Relaxed crystal structures

Pm2SnI2 (R-3m), relaxed in r2SCAN+rVV10:
{"group": "R-3m", "cell": {"a": 4.462, "c": 32.316}, "sites": [["Pm", "6c", 0, 0, 0.3875], ["Sn", "3a", 0, 0, 0], ["I", "6c", 0, 0, 0.2187]]}

Y2GeBr2 (R-3m), relaxed in r2SCAN+rVV10:
{"group": "R-3m", "cell": {"a": 4.122, "c": 29.305}, "sites": [["Y", "6c", 0, 0, 0.3874], ["Ge", "3a", 0, 0, 0], ["Br", "6c", 0, 0, 0.2195]]}

Lu2SiI2 (R-3m), relaxed in r2SCAN+rVV10:
{"group": "R-3m", "cell": {"a": 4.123, "c": 31.294}, "sites": [["Lu", "6c", 0, 0, 0.381], ["Si", "3a", 0, 0, 0], ["I", "6c", 0, 0, 0.2224]]}

Y2GeI2 (R3m), relaxed in r2SCAN+rVV10:
{"group": "R3m", "cell": {"a": 4.193, "c": 32.546}, "sites": [["Ge", "3a", 0, 0, 0], ["Y", "3a", 0, 0, 0.3849], ["Y", "3a", 0, 0, 0.2817], ["I", "3a", 0, 0, 0.7799], ["I", "3a", 0, 0, 0.5534]]}

La2GeI2 (P3m1), relaxed in r2SCAN+rVV10:
{"group": "P3m1", "cell": {"a": 4.417, "c": 11.067}, "sites": [["Ge", "1a", 0, 0, 0], ["La", "1b", "1/3", "2/3", 0.157], ["I", "1a", 0, 0, 0.3526], ["La", "1c", "2/3", "1/3", 0.8484], ["I", "1b", "1/3", "2/3", 0.6596]]}

Y2GeI2 (P3m1), relaxed in r2SCAN+rVV10:
{"group": "P3m1", "cell": {"a": 4.177, "c": 10.769}, "sites": [["Ge", "1a", 0, 0, 0], ["Y", "1b", "1/3", "2/3", 0.1494], ["I", "1a", 0, 0, 0.3451], ["Y", "1c", "2/3", "1/3", 0.8561], ["I", "1b", "1/3", "2/3", 0.6687]]}
